Relaxed crystal structures

IrWSe5 (P-3m1), relaxed in r2SCAN+rVV10:
{"group": "P-3m1", "cell": {"a": 3.423, "c": 28.649}, "sites": [["Ir", "2d", "1/3", "2/3", 0.1303], ["W", "2d", "1/3", "2/3", 0.3405], ["Se", "1a", 0, 0, 0], ["Se", "1b", 0, 0, 0.5], ["Se", "2c", 0, 0, 0.1789], ["Se", "2d", "1/3", "2/3", 0.603], ["Se", "2d", "1/3", "2/3", 0.716], ["Se", "2d", "1/3", "2/3", 0.9248]]}

IrWSe5 (P21), relaxed in r2SCAN+rVV10:
{"group": "P2_1", "cell": {"a": 6.279, "b": 5.833, "c": 17.223, "beta": 92.6}, "sites": [["Ir", "2a", 0.9577, 0.0043, 0.0879], ["Ir", "2a", 0.4336, 0.5, 0.0847], ["Se", "2a", 0.8162, 0.6292, 0.13], ["Se", "2a", 0.322, 0.8704, 0.132], ["Se", "2a", 0.068, 0.3856, 0.0486], ["Se", "2a", 0.5686, 0.117, 0.0534], ["Se", "2a", 1.0087, 0.1803, 0.2207], ["Se", "2a", 0.3542, 0.3595, 0.22], ["W", "2a", 0.1247, 0.1081, 0.4991], ["W", "2a", 0.6242, 0.1084, 0.4999], ["Se", "2a", 0.1124, 0.4394, 0.4027], ["Se", "2a", 0.6148, 0.4381, 0.4027], ["Se", "2a", 0.1388, 0.4358, 0.5978], ["Se", "2a", 0.6371, 0.437, 0.5986]]}

IrWSe5 (P-1), relaxed in r2SCAN+rVV10:
{"group": "P-1", "cell": {"a": 6.244, "b": 5.851, "c": 32.773, "alpha": 90.54, "beta": 89.49, "gamma": 90.6}, "sites": [["Ir", "1a", 0, 0, 0], ["Ir", "1e", 0.5, 0.5, 0], ["Ir", "2i", 0.4978, 0.0016, 0.0909], ["Ir", "2i", 0.0143, 0.0148, 0.1807], ["Ir", "2i", 0.4825, 0.5055, 0.1807], ["Se", "2i", 0.8767, 0.6142, 0.0211], ["Se", "2i", 0.3734, 0.8798, 0.0223], ["Se", "2i", 0.3842, 0.3855, 0.0702], ["Se", "2i", 0.8781, 0.1204, 0.0699], ["Se", "2i", 0.6123, 0.6207, 0.1122], ["Se", "2i", 0.113, 0.8843, 0.1112], ["Se", "2i", 0.1166, 0.4003, 0.1592], ["Se", "2i", 0.6182, 0.1192, 0.1621], ["Se", "2i", 0.8695, 0.6316, 0.2033], ["Se", "2i", 0.3667, 0.8776, 0.2057], ["Se", "2i", 0.0314, 0.1767, 0.2513], ["Se", "2i", 0.3729, 0.3707, 0.2507], ["W", "2i", 0.1292, 0.076, 0.3989], ["W", "2i", 0.629, 0.0765, 0.399], ["W", "2i", 0.3799, 0.5771, 0.3991], ["W", "2i", 0.8792, 0.5769, 0.3994], ["Se", "2i", 0.1305, 0.4036, 0.3482], ["Se", "2i", 0.6322, 0.4031, 0.3478], ["Se", "2i", 0.3808, 0.9026, 0.3473], ["Se", "2i", 0.8803, 0.9016, 0.3477], ["Se", "2i", 0.1268, 0.4077, 0.4505], ["Se", "2i", 0.6261, 0.4077, 0.4505], ["Se", "2i", 0.3761, 0.9082, 0.4504], ["Se", "2i", 0.8761, 0.9088, 0.4505]]}

IrWSe5 (P-1), relaxed in r2SCAN+rVV10:
{"group": "P-1", "cell": {"a": 6.321, "b": 5.853, "c": 32.583, "alpha": 89.22, "beta": 90.57, "gamma": 90.79}, "sites": [["Ir", "1a", 0, 0, 0], ["Ir", "1e", 0.5, 0.5, 0], ["Ir", "2i", 0.8694, 0.4959, 0.0905], ["Ir", "2i", 0.7459, -0.0099, 0.1808], ["Ir", "2i", 0.2297, 0.483, 0.1816], ["Se", "2i", 0.8645, 0.622, 0.0186], ["Se", "2i", 0.375, 0.8814, 0.0204], ["Se", "2i", 0.4944, 0.3667, 0.0734], ["Se", "2i", 1.0025, 0.1127, 0.0745], ["Se", "2i", 0.2457, 0.6229, 0.1087], ["Se", "2i", 0.7312, 0.8737, 0.1076], ["Se", "2i", 0.8666, 0.3753, 0.1622], ["Se", "2i", 0.3626, 0.1017, 0.1633], ["Se", "2i", 0.6028, 0.6158, 0.2043], ["Se", "2i", 0.1126, 0.8603, 0.2035], ["Se", "2i", 0.7813, 0.1645, 0.2505], ["Se", "2i", 0.1271, 0.3425, 0.2522], ["W", "2i", 0.3691, 0.0894, 0.3987], ["W", "2i", 0.8693, 0.0891, 0.3986], ["W", "2i", 0.1198, 0.5897, 0.3987], ["W", "2i", 0.6197, 0.5898, 0.3991], ["Se", "2i", 0.3677, 0.4234, 0.3475], ["Se", "2i", 0.8654, 0.4238, 0.3476], ["Se", "2i", 0.1159, 0.9224, 0.347], ["Se", "2i", 0.615, 0.9216, 0.3474], ["Se", "2i", 0.3709, 0.4148, 0.4503], ["Se", "2i", 0.8718, 0.4145, 0.4502], ["Se", "2i", 0.1207, 0.9151, 0.4501], ["Se", "2i", 0.621, 0.916, 0.4502]]}

IrWSe5 (P21/m), relaxed in r2SCAN+rVV10:
{"group": "P2_1/m", "cell": {"a": 14.538, "b": 3.51, "c": 5.991, "beta": 103.84}, "sites": [["W", "2e", 0.0793, 0.25, 0.0296], ["Ir", "2e", 0.3282, 0.75, 0.1572], ["Se", "2e", 0.0374, 0.75, 0.722], ["Se", "2e", 0.2384, 0.25, 0.8921], ["Se", "2e", 0.1806, 0.75, 0.3116], ["Se", "2e", 0.4013, 0.25, 0.4271], ["Se", "2e", 0.4379, 0.75, 0.9213]]}

IrWSe5 (P-3), relaxed in r2SCAN+rVV10:
{"group": "P-3", "cell": {"a": 6.613, "c": 32.981}, "sites": [["Ir", "2d", "1/3", "2/3", 0], ["Se", "6g", 0.3227, 0, 0.0344], ["Se", "6g", 0.3376, -0.0001, 0.1089], ["Ir", "6g", 0.6675, 0.0001, 0.1406], ["Se", "2c", 0, 0, 0.1802], ["Se", "2d", "1/3", "2/3", 0.1797], ["Se", "2d", "2/3", "1/3", 0.1803], ["Se", "2d", "1/3", "2/3", 0.2852], ["Se", "6g", 0.8341, 0.6671, 0.2844], ["W", "2d", "2/3", "1/3", 0.3346], ["W", "6g", 0.1655, 0.3322, 0.3351], ["Se", "2d", "1/3", "2/3", 0.3854], ["Se", "6g", 0.8337, 0.6652, 0.3854], ["Se", "6g", 0.1164, 0.3514, 0.4837]]}

IrWSe5 (P-1), relaxed in r2SCAN+rVV10:
{"group": "P-1", "cell": {"a": 6.48, "b": 5.818, "c": 31.348, "alpha": 84.22, "beta": 94.83, "gamma": 90}, "sites": [["Ir", "2i", 0.2045, -0.022, 0.048], ["Ir", "2i", 0.7047, 0.4699, 0.048], ["Ir", "2i", 0.5898, -0.0854, 0.146], ["Ir", "2i", 0.0892, 0.4273, 0.1461], ["Se", "2i", 0.0631, 0.5927, 0.0709], ["Se", "2i", 0.3363, 0.3603, 0.0281], ["Se", "2i", 0.563, 0.8305, 0.0709], ["Se", "2i", 0.8363, 0.1093, 0.0281], ["Se", "2i", 0.4427, 0.5398, 0.1734], ["Se", "2i", 0.9422, 0.7717, 0.1735], ["Se", "2i", 0.7223, 0.3099, 0.1252], ["Se", "2i", 0.2225, 0.0543, 0.1253], ["Se", "2i", 0.5739, 0.0119, 0.2213], ["Se", "2i", 0.0706, 0.248, 0.2213], ["Se", "2i", 0.8734, 0.5498, 0.2434], ["Se", "2i", 0.3727, -0.3107, 0.2428], ["W", "2i", 0.2072, 0.39, 0.394], ["W", "2i", 0.7064, 0.3899, 0.394], ["W", "2i", -0.043, 0.8893, 0.3945], ["W", "2i", 0.457, 0.8901, 0.3944], ["Se", "2i", 0.1849, 0.7516, 0.3409], ["Se", "2i", 0.6854, 0.7511, 0.3408], ["Se", "2i", -0.0649, 0.2483, 0.3407], ["Se", "2i", 0.435, 0.2493, 0.3403], ["Se", "2i", 0.2291, 0.6913, 0.4479], ["Se", "2i", 0.7285, 0.6911, 0.4479], ["Se", "2i", -0.0213, 0.1928, 0.4477], ["Se", "2i", 0.4787, 0.1925, 0.4477]]}

OsWSe5 (P-1), no spin, relaxed in r2SCAN+rVV10:
{"group": "P-1", "cell": {"a": 6.379, "b": 5.875, "c": 32.014, "alpha": 90.05, "beta": 89.63, "gamma": 90.01}, "sites": [["Os", "2i", 0.1846, -0.0002, 0.0464], ["Os", "2i", 0.6846, 0.5006, 0.0464], ["Os", "2i", 0.5488, -0.0006, 0.1388], ["Os", "2i", 0.0484, 0.5017, 0.1389], ["Se", "2i", 0.0448, 0.6268, 0.0659], ["Se", "2i", 0.3231, 0.3731, 0.027], ["Se", "2i", 0.5447, 0.8738, 0.0659], ["Se", "2i", 0.8231, 0.1271, 0.027], ["Se", "2i", 0.4146, 0.6209, 0.1585], ["Se", "2i", 0.9147, 0.8806, 0.1585], ["Se", "2i", 0.6851, 0.3772, 0.1205], ["Se", "2i", 0.1852, 0.1238, 0.1206], ["Se", "2i", 0.5462, 0.0475, 0.2143], ["Se", "2i", 0.0448, 0.4557, 0.2144], ["Se", "2i", 0.7175, 0.3839, 0.246], ["Se", "2i", 0.2204, 0.1207, 0.2461], ["W", "2i", 0.2533, 0.3312, 0.3971], ["W", "2i", 0.753, 0.3317, 0.3973], ["W", "2i", 0.0037, 0.8313, 0.3972], ["W", "2i", 0.5034, 0.8311, 0.3972], ["Se", "2i", 0.2553, 0.6609, 0.3448], ["Se", "2i", 0.7555, 0.6617, 0.3451], ["Se", "2i", 0.0038, 0.1609, 0.3454], ["Se", "2i", 0.5055, 0.1603, 0.3452], ["Se", "2i", 0.2518, 0.661, 0.4492], ["Se", "2i", 0.7518, 0.6618, 0.4493], ["Se", "2i", 0.0017, 0.1616, 0.4493], ["Se", "2i", 0.5013, 0.1613, 0.4493]]}

IrWSe5 (P21), relaxed in r2SCAN+rVV10:
{"group": "P2_1", "cell": {"a": 6.245, "b": 5.868, "c": 32.249, "beta": 95.66}, "sites": [["Ir", "2a", 0.754, 0, 0.0019], ["Ir", "2a", 0.6567, 0.5057, 0.0925], ["Ir", "2a", 0.5673, 0.0029, 0.1839], ["Ir", "2a", 0.0732, 0.5162, 0.1819], ["Se", "2a", 0.6245, 0.6186, 0.0188], ["Se", "2a", 0.1257, 0.8673, 0.0235], ["Se", "2a", 0.2733, 0.3735, 0.0731], ["Se", "2a", 0.787, 0.122, 0.0762], ["Se", "2a", 0.036, 0.6419, 0.1067], ["Se", "2a", 0.529, 0.8881, 0.1097], ["Se", "2a", 0.694, 0.39, 0.1663], ["Se", "2a", 0.1792, 0.1289, 0.1662], ["Se", "2a", 0.4409, 0.6338, 0.2055], ["Se", "2a", 0.9488, 0.8817, 0.2064], ["Se", "2a", 0.5389, 0.1748, 0.2545], ["Se", "2a", 0.8895, 0.2549, 0.2844], ["W", "2a", 0.662, 0.0258, 0.3282], ["W", "2a", 0.5961, 0.5539, 0.3748], ["W", "2a", 0.5597, 0.0512, 0.4238], ["W", "2a", 0.5201, 0.551, 0.4748], ["Se", "2a", 0.9099, 0.7163, 0.3358], ["Se", "2a", 0.3993, 0.7015, 0.3099], ["Se", "2a", 0.8619, 0.2268, 0.3884], ["Se", "2a", 0.3469, 0.2151, 0.3584], ["Se", "2a", 0.8181, 0.7212, 0.4376], ["Se", "2a", 0.3002, 0.7184, 0.4116], ["Se", "2a", 0.7766, 0.2178, 0.4873], ["Se", "2a", 0.2633, 0.2173, 0.4619]]}

IrWSe5 (P21), relaxed in r2SCAN+rVV10:
{"group": "P2_1", "cell": {"a": 5.827, "b": 6.256, "c": 32.679, "beta": 93.45}, "sites": [["Ir", "2a", 0.7594, 0.0132, 0.0004], ["Ir", "2a", 0.7794, 0.5, 0.0912], ["Ir", "2a", 0.8154, 0.9901, 0.1821], ["Ir", "2a", 0.3088, 0.4895, 0.182], ["Se", "2a", 0.6399, 0.6261, 0.0214], ["Se", "2a", 0.1399, 0.88, 0.0236], ["Se", "2a", 0.1595, 0.3855, 0.0693], ["Se", "2a", 0.6533, 0.1219, 0.0706], ["Se", "2a", 0.4001, 0.613, 0.113], ["Se", "2a", 0.8979, 0.8727, 0.1126], ["Se", "2a", 0.9161, 0.3823, 0.1608], ["Se", "2a", 0.4204, 0.1078, 0.1627], ["Se", "2a", 0.696, 0.6254, 0.2072], ["Se", "2a", 0.2063, 0.8618, 0.2053], ["Se", "2a", 0.8477, 0.1803, 0.2495], ["Se", "2a", 0.2213, 0.3478, 0.2517], ["W", "2a", 0.7971, 0.2034, 0.3985], ["W", "2a", 0.7983, 0.7036, 0.3984], ["W", "2a", 0.2984, 0.4545, 0.3985], ["W", "2a", 0.2985, 0.9527, 0.3987], ["Se", "2a", 0.1103, 0.2031, 0.3476], ["Se", "2a", 0.1098, 0.7039, 0.3467], ["Se", "2a", 0.6098, 0.4537, 0.3467], ["Se", "2a", 0.609, 0.9532, 0.3467], ["Se", "2a", 0.1445, 0.2038, 0.4502], ["Se", "2a", 0.1441, 0.7034, 0.4503], ["Se", "2a", 0.6447, 0.4538, 0.4501], ["Se", "2a", 0.6449, 0.9533, 0.4502]]}

IrWSe5 (P-1), relaxed in r2SCAN+rVV10:
{"group": "P-1", "cell": {"a": 6.433, "b": 5.836, "c": 33.481, "alpha": 90.37, "beta": 89.92, "gamma": 90.17}, "sites": [["Ir", "1a", 0, 0, 0], ["Ir", "1e", 0.5, 0.5, 0], ["Ir", "2i", 0.3555, -0.0026, 0.0903], ["Ir", "2i", 0.8597, 0.5043, 0.0902], ["Ir", "2i", 0.7229, -0.005, 0.1775], ["Se", "2i", 0.8536, 0.6274, 0.0197], ["Se", "2i", 0.3541, 0.872, 0.0199], ["Se", "2i", 0.4923, 0.3826, 0.0715], ["Se", "2i", -0.0018, 0.1303, 0.0715], ["Se", "2i", 0.2024, 0.64, 0.1175], ["Se", "2i", 0.7069, 0.8719, 0.1084], ["Se", "2i", 0.8325, 0.3865, 0.1613], ["Se", "2i", 0.3489, 0.1289, 0.1619], ["Se", "2i", 0.5721, 0.6366, 0.2061], ["Se", "2i", 0.0748, 0.8427, 0.1837], ["Se", "2i", 0.7008, 0.1421, 0.2467], ["Se", "2i", 0.4471, 0.8792, 0.2637], ["W", "2i", 0.2502, 0.3282, 0.4018], ["W", "2i", 0.7514, 0.3291, 0.4018], ["W", "2i", 0.0002, 0.8287, 0.4017], ["W", "2i", 0.5007, 0.8282, 0.4015], ["Se", "2i", 0.25, 0.656, 0.352], ["Se", "2i", 0.751, 0.657, 0.3517], ["Se", "2i", 0.0011, 0.1574, 0.3518], ["Se", "2i", 0.5011, 0.1588, 0.3521], ["Se", "2i", 0.2501, 0.6613, 0.4515], ["Se", "2i", 0.7498, 0.6614, 0.4515], ["Se", "2i", 0, 0.1606, 0.4516], ["Se", "2i", 0.5005, 0.1606, 0.4515]]}

IrSe3 (P-1), no spin, relaxed in r2SCAN+rVV10:
{"group": "P-1", "cell": {"a": 5.966, "b": 5.967, "c": 17.951, "alpha": 89.79, "beta": 89.52, "gamma": 90.02}, "sites": [["Ir", "1a", 0, 0, 0], ["Ir", "1e", 0.5, 0.5, 0], ["Ir", "2i", -0.0043, 0.4989, 0.1668], ["Ir", "2i", -0.0089, 0.9887, 0.332], ["Ir", "2i", 0.499, 0.4971, 0.3326], ["Se", "2i", 0.8745, 0.624, 0.0417], ["Se", "2i", 0.3804, 0.8838, 0.0398], ["Se", "2i", 0.3808, 0.3802, 0.1276], ["Se", "2i", 0.8768, 0.1169, 0.128], ["Se", "2i", 0.6103, 0.6172, 0.2057], ["Se", "2i", 0.1131, 0.8802, 0.2048], ["Se", "2i", 0.1104, 0.379, 0.2955], ["Se", "2i", 0.6104, 0.1108, 0.294], ["Se", "2i", 0.8694, 0.6169, 0.3764], ["Se", "2i", 0.3741, 0.8776, 0.3733], ["Se", "2i", -0.1064, 0.1165, 0.4609], ["Se", "2i", 0.3974, 0.3761, 0.4622]]}

IrWSe5 (P-1), relaxed in r2SCAN+rVV10:
{"group": "P-1", "cell": {"a": 5.35, "b": 6.77, "c": 32.351, "alpha": 88.72, "beta": 90.65, "gamma": 89.76}, "sites": [["Ir", "1a", 0, 0, 0], ["Ir", "1e", 0.5, 0.5, 0], ["Ir", "2i", 0.011, 0.7157, 0.0965], ["Ir", "2i", 0.024, 0.433, 0.1931], ["Ir", "2i", 0.5249, 0.9379, 0.191], ["Se", "2i", 0.1984, 0.2767, 0.0366], ["Se", "2i", 0.3097, 0.7777, 0.0377], ["Se", "2i", 0.8121, 0.4412, 0.0587], ["Se", "2i", 0.7322, 0.9614, 0.0615], ["Se", "2i", 0.209, 0.9947, 0.1335], ["Se", "2i", 0.3008, 0.4754, 0.1322], ["Se", "2i", 0.8255, 0.161, 0.1552], ["Se", "2i", 0.7127, 0.6578, 0.1555], ["Se", "2i", 0.2103, 0.7174, 0.2308], ["Se", "2i", 0.3403, 0.2147, 0.231], ["Se", "2i", 0.8441, 0.9104, 0.2474], ["Se", "2i", 0.7086, 0.4089, 0.2486], ["W", "2i", 0.0781, 0.3858, 0.3979], ["W", "2i", 0.0787, 0.8859, 0.3976], ["W", "2i", 0.5786, 0.136, 0.3975], ["W", "2i", 0.5786, 0.6365, 0.3974], ["Se", "2i", 0.4137, 0.3921, 0.3455], ["Se", "2i", 0.4151, 0.8922, 0.3451], ["Se", "2i", 0.9163, 0.1422, 0.3456], ["Se", "2i", 0.9162, 0.6408, 0.3455], ["Se", "2i", 0.4231, 0.3808, 0.4497], ["Se", "2i", 0.4226, 0.8807, 0.4497], ["Se", "2i", 0.9221, 0.13, 0.4498], ["Se", "2i", 0.922, 0.6309, 0.4498]]}

IrWSe5 (P1), relaxed in r2SCAN+rVV10:
{"group": "P1", "cell": {"a": 8.515, "b": 8.54, "c": 17.037, "alpha": 91.39, "beta": 87.44, "gamma": 119.93}, "sites": [["Ir", "1a", 0, 0, 0.9005], ["Ir", "1a", 0.4937, 0.0011, 0.9024], ["Ir", "1a", -0.0037, 0.4953, 0.902], ["Ir", "1a", 0.5006, 0.499, 0.9019], ["Ir", "1a", 0.6548, 0.3369, 0.0992], ["Ir", "1a", 0.6569, 0.8376, 0.0978], ["Ir", "1a", 0.1433, 0.8348, 0.1006], ["Se", "1a", 0.3281, 0.6652, 0.9338], ["Se", "1a", 0.3197, 0.669, 0.0774], ["Se", "1a", 0.2443, 0.2465, 0.9774], ["Se", "1a", 0.748, 0.0184, 0.9755], ["Se", "1a", 0.9797, 0.7424, 0.9757], ["Se", "1a", 0.3967, 0.0943, 0.0252], ["Se", "1a", 0.9029, 0.325, 0.0249], ["Se", "1a", 0.6625, 0.5868, 0.024], ["Se", "1a", 0.6671, 0.3315, 0.8559], ["Se", "1a", 0.7464, 0.7652, 0.8191], ["Se", "1a", 0.2395, 0.9765, 0.8196], ["Se", "1a", 0.0287, 0.2567, 0.8195], ["Se", "1a", 0.597, 0.9219, 0.7801], ["Se", "1a", 0.0821, 0.667, 0.7795], ["Se", "1a", 0.3407, 0.4041, 0.7792], ["Se", "1a", -0.0136, 0.0077, 0.1364], ["Se", "1a", 0.8937, 0.5843, 0.1787], ["Se", "1a", 0.4521, 0.3645, 0.2027], ["Se", "1a", 0.6313, 0.079, 0.1786], ["Se", "1a", 0.6644, 0.6874, 0.2159], ["Se", "1a", 0.3177, 0.9406, 0.2208], ["W", "1a", 0.0286, -0.0001, 0.4959], ["W", "1a", 0.1714, 0.4283, 0.4968], ["W", "1a", 0.3148, 0.857, 0.4965], ["W", "1a", 0.4567, 0.2853, 0.4975], ["W", "1a", 0.6003, 0.714, 0.4969], ["W", "1a", 0.7432, 0.1429, 0.4976], ["W", "1a", 0.886, 0.5704, 0.4978], ["Se", "1a", 0.3709, 0.6656, 0.3968], ["Se", "1a", 0.5144, 0.0958, 0.398], ["Se", "1a", 0.6569, 0.5221, 0.3986], ["Se", "1a", 0.7984, 0.9524, 0.3972], ["Se", "1a", 0.9416, 0.3798, 0.3975], ["Se", "1a", 0.0832, 0.807, 0.3974], ["Se", "1a", 0.2282, 0.2378, 0.397], ["Se", "1a", 0.3532, 0.6669, 0.5962], ["Se", "1a", 0.4954, 0.0948, 0.5972], ["Se", "1a", 0.6388, 0.5241, 0.5973], ["Se", "1a", 0.7832, 0.9522, 0.5959], ["Se", "1a", 0.9251, 0.3808, 0.5974], ["Se", "1a", 0.0682, 0.8117, 0.5958], ["Se", "1a", 0.2083, 0.2367, 0.5959]]}

Ir8W7Se36 (P3), no spin, relaxed in r2SCAN+rVV10:
{"group": "P3", "cell": {"a": 8.527, "c": 17.088}, "sites": [["Ir", "1a", 0, 0, 0.9005], ["Ir", "3d", 0.4951, 0.0006, 0.9025], ["Ir", "1c", "2/3", "1/3", 0.0997], ["Ir", "3d", 0.1717, 0.3327, 0.0977], ["Se", "1b", "1/3", "2/3", 0.9281], ["Se", "1b", "1/3", "2/3", 0.0721], ["Se", "3d", 0.2583, 0.2458, 0.975], ["Se", "3d", 0.4084, 0.0875, 0.0252], ["Se", "1c", "2/3", "1/3", 0.8577], ["Se", "3d", 0.7414, 0.7685, 0.8189], ["Se", "3d", 0.597, 0.9333, 0.7794], ["Se", "1a", 0, 0, 0.1425], ["Se", "3d", 0.9253, 0.5648, 0.1813], ["Se", "3d", 0.0695, 0.3995, 0.2207], ["W", "1a", 0, 0, 0.4982], ["W", "3d", 0.1428, 0.429, 0.4996], ["W", "3d", 0.4282, 0.2857, 0.5006], ["Se", "1b", "1/3", "2/3", 0.4003], ["Se", "3d", 0.4776, 0.0967, 0.4016], ["Se", "3d", 0.7608, 0.9524, 0.3999], ["Se", "1b", "1/3", "2/3", 0.5988], ["Se", "3d", 0.4758, 0.0948, 0.5998], ["Se", "3d", 0.7636, 0.9515, 0.5981]]}

IrWSe5 (P1), no spin, relaxed in r2SCAN+rVV10:
{"group": "P1", "cell": {"a": 8.537, "b": 11.631, "c": 17.031, "alpha": 86.95, "beta": 86.79, "gamma": 94.81}, "sites": [["Ir", "1a", 0.727, 0.884, 0.097], ["Ir", "1a", 0.2287, 0.8793, 0.0966], ["Ir", "1a", 0.0224, 0.1971, 0.1084], ["Ir", "1a", 0.5344, 0.1962, 0.1107], ["Ir", "1a", 0.9162, 0.5583, 0.0885], ["Ir", "1a", 0.2904, 0.1243, 0.9075], ["Ir", "1a", 0.7886, 0.1273, 0.9069], ["Ir", "1a", 0.984, 0.8035, 0.8948], ["Ir", "1a", 0.4887, 0.8064, 0.8942], ["Ir", "1a", 0.5797, 0.4491, 0.9247], ["Ir", "1a", 0.0827, 0.4432, 0.9156], ["Se", "1a", 0.9981, 0.9881, 0.0727], ["Se", "1a", 0.3934, 0.0475, 0.0291], ["Se", "1a", 0.4299, 0.371, 0.0489], ["Se", "1a", 0.1917, 0.2777, 0.9894], ["Se", "1a", 0.8254, 0.4285, 0.9882], ["Se", "1a", 0.7883, 0.2177, 0.0333], ["Se", "1a", 0.0188, 0.0146, 0.9288], ["Se", "1a", 0.6208, 0.9588, 0.9756], ["Se", "1a", 0.5596, 0.6422, 0.9776], ["Se", "1a", 0.8191, 0.7257, 0.0152], ["Se", "1a", 0.1762, 0.5691, 0.0177], ["Se", "1a", 0.2204, 0.7777, 0.9697], ["Se", "1a", 0.4622, 0.777, 0.1373], ["Se", "1a", 0.8221, 0.795, 0.2179], ["Se", "1a", 0.0491, 0.7106, 0.1733], ["Se", "1a", 0.8715, 0.1179, 0.2289], ["Se", "1a", 0.6309, 0.0285, 0.1867], ["Se", "1a", 0.2652, 0.173, 0.189], ["Se", "1a", 0.247, 0.9712, 0.2223], ["Se", "1a", 0.9665, 0.3809, 0.1704], ["Se", "1a", 0.6738, 0.3218, 0.2055], ["Se", "1a", 0.6537, 0.5247, 0.1654], ["Se", "1a", 0.5578, 0.2418, 0.8679], ["Se", "1a", 0.1987, 0.2092, 0.7856], ["Se", "1a", 0.9665, 0.2913, 0.8275], ["Se", "1a", 0.1399, 0.8817, 0.7767], ["Se", "1a", 0.3821, 0.9722, 0.8184], ["Se", "1a", 0.7459, 0.8325, 0.8147], ["Se", "1a", 0.7682, 0.0368, 0.781], ["Se", "1a", 0.9905, 0.6065, 0.8329], ["Se", "1a", 0.7281, 0.5382, 0.8039], ["Se", "1a", 0.3755, 0.6792, 0.7989], ["Se", "1a", 0.3483, 0.4743, 0.8419], ["W", "1a", -0.0682, -0.0645, 0.5024], ["W", "1a", 0.2951, 0.0266, 0.5027], ["W", "1a", 0.6581, 0.1176, 0.503], ["W", "1a", 0.0216, 0.2087, 0.5029], ["W", "1a", 0.3854, 0.2991, 0.5029], ["W", "1a", 0.7484, 0.3909, 0.5034], ["W", "1a", 0.1123, 0.4817, 0.502], ["W", "1a", 0.4757, 0.5717, 0.5034], ["W", "1a", 0.8398, 0.6627, 0.5025], ["W", "1a", 0.2037, 0.7535, 0.5033], ["W", "1a", 0.5678, 0.8434, 0.5026], ["Se", "1a", 0.0958, 0.0668, 0.4032], ["Se", "1a", 0.4596, 0.157, 0.4027], ["Se", "1a", 0.8223, 0.2493, 0.4042], ["Se", "1a", 0.1865, 0.339, 0.4026], ["Se", "1a", 0.5493, 0.43, 0.4034], ["Se", "1a", 0.9127, 0.5208, 0.4023], ["Se", "1a", 0.2777, 0.6121, 0.4027], ["Se", "1a", 0.6399, 0.7013, 0.403], ["Se", "1a", 0.0057, 0.7932, 0.403], ["Se", "1a", 0.3689, 0.8835, 0.4035], ["Se", "1a", 0.7315, -0.0253, 0.4034], ["Se", "1a", 0.0713, 0.0496, 0.6023], ["Se", "1a", 0.4349, 0.1399, 0.603], ["Se", "1a", 0.7983, 0.2314, 0.6032], ["Se", "1a", 0.1613, 0.3232, 0.6017], ["Se", "1a", 0.5249, 0.4125, 0.6035], ["Se", "1a", 0.8901, 0.5041, 0.6025], ["Se", "1a", 0.252, 0.5941, 0.6029], ["Se", "1a", 0.6173, 0.685, 0.6029], ["Se", "1a", -0.0203, 0.7762, 0.6027], ["Se", "1a", 0.3458, 0.8673, 0.6022], ["Se", "1a", 0.7078, -0.0427, 0.6015]]}

IrWSe5 (P1), relaxed in r2SCAN+rVV10:
{"group": "P1", "cell": {"a": 8.515, "b": 8.541, "c": 17.308, "alpha": 89.17, "beta": 84.18, "gamma": 119.94}, "sites": [["Ir", "1a", 0, 0, 0.9005], ["Ir", "1a", 0.4955, 0.0017, 0.9013], ["Ir", "1a", -0.0044, 0.4964, 0.9007], ["Ir", "1a", 0.4994, 0.4977, 0.901], ["Ir", "1a", 0.6151, 0.3015, 0.0966], ["Ir", "1a", 0.6167, 0.8021, 0.0955], ["Ir", "1a", 0.1035, 0.7994, 0.0974], ["Se", "1a", 0.3218, 0.6596, 0.9326], ["Se", "1a", 0.2839, 0.6372, 0.0751], ["Se", "1a", 0.2284, 0.2326, 0.9764], ["Se", "1a", 0.7333, 0.0049, 0.9743], ["Se", "1a", 0.9645, 0.7294, 0.9742], ["Se", "1a", 0.3725, 0.0724, 0.023], ["Se", "1a", 0.8783, 0.3039, 0.0223], ["Se", "1a", 0.6369, 0.5643, 0.0221], ["Se", "1a", 0.6767, 0.3399, 0.8551], ["Se", "1a", 0.7634, 0.7776, 0.82], ["Se", "1a", 0.2587, 0.994, 0.8206], ["Se", "1a", 0.0424, 0.2707, 0.8205], ["Se", "1a", 0.6236, 0.9405, 0.78], ["Se", "1a", 0.1133, 0.6942, 0.7792], ["Se", "1a", 0.361, 0.4245, 0.7793], ["Se", "1a", -0.0609, -0.0338, 0.1329], ["Se", "1a", 0.8385, 0.5352, 0.1749], ["Se", "1a", 0.3934, 0.3097, 0.2008], ["Se", "1a", 0.5746, 0.0293, 0.1756], ["Se", "1a", 0.6039, 0.6324, 0.2126], ["Se", "1a", 0.2525, 0.8869, 0.2162], ["W", "1a", 0.1174, 0.0772, 0.4949], ["W", "1a", 0.546, 0.2196, 0.4953], ["W", "1a", 0.9741, 0.3623, 0.495], ["W", "1a", 0.4032, 0.506, 0.4951], ["W", "1a", 0.832, 0.6491, 0.4949], ["W", "1a", 0.2593, 0.7909, 0.4956], ["W", "1a", 0.6888, 0.9347, 0.495], ["Se", "1a", 0.4788, 0.7615, 0.3966], ["Se", "1a", 0.9085, 0.9042, 0.3958], ["Se", "1a", 0.3374, 1.0468, 0.3971], ["Se", "1a", 0.7655, 0.1897, 0.396], ["Se", "1a", 0.1941, 0.3328, 0.3962], ["Se", "1a", 0.6228, 0.4746, 0.3968], ["Se", "1a", 1.0506, 0.6173, 0.3967], ["Se", "1a", 0.4218, 0.7263, 0.594], ["Se", "1a", 0.8503, 0.8696, 0.5937], ["Se", "1a", 0.2783, 1.0121, 0.5942], ["Se", "1a", 0.7074, 0.1552, 0.5937], ["Se", "1a", 0.1362, 0.2977, 0.5938], ["Se", "1a", 0.5658, 0.4412, 0.5934], ["Se", "1a", 0.9918, 0.5821, 0.5936]]}
